Relaxed structures from a DFT study of interstitial O in a stack of amorphous Al2O3 between Mo(110) electrodes

They can include metastable forms and reference structures, such as a clean host or a free molecule. Learned potentials proposed many of the starting structures, and made any amorphous part.

A periodic cell (Al66Mo80O99), relaxed in r2SCAN:
245
Lattice="10.3305 0 0 -0.961 10.8722 0 0.2817 -0.5914 27.2371" pbc="T T T"
Mo 1.252 0.731 0.026
Mo 8.734 4.194 0.029
Mo 3.187 8.194 0.004
Mo 5.462 10.56 0.049
Mo 8.936 1.42 0.06
Mo 3.635 2.809 0.07
Mo 6.1 4.961 0.094
Mo 0.818 6.146 0.05
Mo 8.544 6.857 0.059
Mo 7.022 8.643 2.13
Mo 1.763 9.967 2.148
Mo 7.772 0.497 2.195
Mo 5.099 1.178 2.187
Mo 2.481 1.819 2.159
Mo -0.139 2.506 2.198
Mo 7.519 3.172 2.206
Mo 4.881 3.888 2.172
Mo 2.258 4.532 2.181
Mo -0.355 5.172 2.188
Mo 7.295 5.939 2.208
Mo 4.626 6.597 2.202
Mo 1.994 7.228 2.176
Mo -0.636 7.923 2.199
Mo 4.372 9.331 2.152
Mo -0.864 10.647 2.201
Mo 3.92 0.136 4.399
Mo 1.295 0.776 4.429
Mo 8.966 1.473 4.432
Mo 6.324 2.173 4.41
Mo 3.676 2.839 4.421
Mo 1.05 3.488 4.391
Mo 8.732 4.197 4.421
Mo 6.082 4.88 4.422
Mo 3.445 5.547 4.41
Mo 0.807 6.227 4.4
Mo 8.479 6.926 4.377
Mo 5.829 7.618 4.412
Mo 3.196 8.292 4.413
Mo 0.576 8.945 4.418
Mo 8.239 9.641 4.43
Mo 5.602 10.322 4.401
Mo 5.15 1.123 6.635
Mo -0.137 2.504 6.647
Mo 2.258 4.564 6.639
Mo -0.369 5.188 6.571
Mo 7.267 5.886 6.613
Mo 4.655 6.624 6.617
Mo -0.62 7.932 6.628
Mo 7.028 8.65 6.63
Mo 4.385 9.306 6.644
Mo -0.874 10.66 6.636
Mo 7.78 0.479 6.669
Mo 2.493 1.83 6.673
Mo 7.564 3.199 6.656
Mo 4.904 3.854 6.688
Mo 1.998 7.247 6.651
Mo 1.762 9.955 6.67
Mo 8.525 6.863 8.633
Mo 3.37 5.469 8.743
Mo 5.786 7.577 8.745
Mo 3.898 0.105 8.82
Mo 9.156 1.468 8.802
Mo 3.731 2.777 8.818
Mo 0.52 8.991 8.789
Mo 1.358 0.727 8.908
Mo 6.273 2.107 8.927
Mo 0.971 3.634 8.871
Mo 8.79 4.241 8.852
Mo 5.983 4.944 8.881
Mo 0.691 6.287 8.931
Mo 3.195 8.148 8.853
Mo 5.644 10.393 8.919
Mo 8.247 9.618 8.963
O 7.189 3.71 9.979
O 2.707 4.048 10.23
O 9.803 3.061 10.278
O 1.327 7.695 10.414
O 4.362 7.766 10.751
O 3.972 -0.215 11.021
O 1.171 1.019 11.026
Al 8.294 7.74 11.035
Al 7.811 0.542 11.057
Al 4.974 1.409 11.145
Al 9.464 10.442 11.143
O 5.52 4.978 11.203
Al 4.436 9.525 11.177
Al 5.325 6.612 11.646
Al 6.927 3.991 11.739
O 3.454 1.983 11.906
O 7.978 2.208 11.902
Al 2.596 3.474 11.892
Al 2.533 0.364 11.985
O 8.532 4.729 12.147
O 6.938 7.258 12.06
Al 0.797 8.028 12.09
Al 9.574 3.218 12.172
O 0.482 9.738 12.168
O 9.063 -0.106 12.304
O 9.512 7.327 12.384
O 0.959 3.676 12.543
O 5.875 1.05 12.737
O 4.032 9.442 12.949
O 6.284 3.521 13.375
O 3.257 4.172 13.4
Al 8.964 5.901 13.373
O 4.878 6.92 13.359
O 1.841 7.612 13.522
Al 7.392 2.094 13.62
O 2.986 0.244 13.749
Al 4.793 0.201 13.842
Al 6.588 7.397 13.818
Al 3.587 8.025 13.841
O 9.036 2.9 13.996
Al 7.907 10.364 14
Al 1.577 4.34 14.194
Al 4.766 3.73 14.271
O 0.121 5.593 14.27
O 6.99 8.957 14.273
O 7.61 6.13 14.523
O 7.743 0.714 14.711
O 10.429 -0.29 14.908
Al 1.152 6.822 15.047
Al 1.884 -0.112 15.079
O 4.58 2.205 15.141
O 1.019 3.133 15.291
O 5.167 5.102 15.347
O 2.376 5.599 15.365
O 4.38 10.446 15.356
O 3.792 7.875 15.593
Al 9.557 3.278 15.687
O 1.659 9.352 15.874
Al 3.914 6.139 16.031
Al 6.921 -0.086 16.134
Al 6.816 5.354 16.139
O 7.896 3.846 16.241
O 2.064 1.149 16.286
Al 9.867 -0.025 16.607
Al 3.739 1.637 16.566
Al 3.511 9.463 16.638
O 0.435 7.094 16.66
O 7.452 9.907 16.706
O 9.748 1.748 16.886
O 6.714 6.898 17.03
Al 1.369 2.718 17.089
O 0.201 4.162 17.247
O 6.779 1.257 17.299
Al 0.841 8.676 17.385
O 4.237 0.288 17.55
Al 6.982 2.978 17.629
Al 6.711 8.526 17.632
O 5.191 9.539 17.551
O -0.288 10.022 17.596
O 3.144 2.915 17.69
O 5.998 4.409 17.689
O 4.013 6.203 17.734
Al 0.386 5.743 17.905
O 2.601 8.676 18.086
Al 5.701 0.333 18.639
Al 9.517 1.937 18.678
O 8.27 3.162 18.908
Al 5.292 5.54 18.862
O 1.72 6.201 18.99
Al 3.241 7.198 18.992
O 0.846 2.346 19.074
O 9.366 0.283 19.198
O 9.511 5.958 19.166
O 0.351 8.44 19.191
O 5.532 2.162 19.265
Al 3.954 2.957 19.272
O 7.334 8.573 19.31
Al -0.568 9.953 19.446
Al 2.185 9.654 19.642
Al 8.373 4.766 19.691
O 4.939 7.174 19.745
O 3.954 4.618 19.847
O 3.74 10.305 19.943
O 1.869 -0.059 20.042
O 6.914 0.298 20.049
O 6.697 5.257 20.065
Al 0.793 7.038 20.308
Al 7.385 10.149 20.372
Al 1.56 1.618 20.518
Al 6.432 7.638 20.63
O 2.352 8.161 20.587
O 3.225 2.135 20.694
Al 6.49 1.885 20.89
O 9.022 9.84 21.154
O 9.107 4.592 21.346
Al 3.21 5.038 21.421
Al 4.721 10.092 21.395
O 8.09 2.05 21.5
O 6.269 9.192 21.467
O 5.618 3.307 21.632
O -0.365 7.471 21.623
O 1.897 6.142 21.677
Al 6.159 4.994 21.912
O 0.554 2.048 21.965
O 7.267 6.63 21.951
Al 9.332 2.995 22.118
O 4.592 5.868 22.141
Al 8.973 6.163 22.148
O 5.392 0.863 22.163
Al 4.178 2.436 22.259
Al 2.629 7.726 22.363
O 3.891 8.972 22.503
O 2.921 3.748 22.585
Al -0.471 9.077 22.583
O 1.364 -0.276 23.43
O 1.212 8.314 23.49
O 8.384 8.885 23.646
Al 0.665 1.326 23.662
O 9.252 3.502 23.803
O 6.152 4.737 23.765
O 8.912 6.157 23.892
O 4.367 2.183 24.029
Al 4.771 5.99 23.955
O 5.842 7.422 24.021
O 5.743 10.243 23.991
Al 5.481 0.722 24.076
O 9.279 0.956 24.057
O 3.313 7.146 24.076
Al 7.587 7.332 24.157
Al 4.603 8.788 24.202
Al 7.474 10.289 24.246
Al 2.361 3.946 24.281
O 1.153 5.306 24.451
O 6.71 1.975 24.713
O 1.466 2.49 24.717
Al 1.5 9.82 24.708
O 3.301 10.257 24.698
Al 5.467 3.431 24.857
O 3.893 4.671 24.91
Al 9.73 4.886 24.905
Al 1.658 7.028 24.879
Al 8.453 2.363 24.973
O 7.745 7.44 25.953
O 4.923 8.475 26.03
O 7.508 10.158 26.004
Mo 4.153 -0.363 27.089
Mo 1.277 2.809 27.057
Mo 3.752 4.993 27.118
Mo 0.864 8.39 27.143
Mo 6.56 1.707 27.167
Mo 6.087 7.046 27.204
Mo 8.595 8.95 27.228
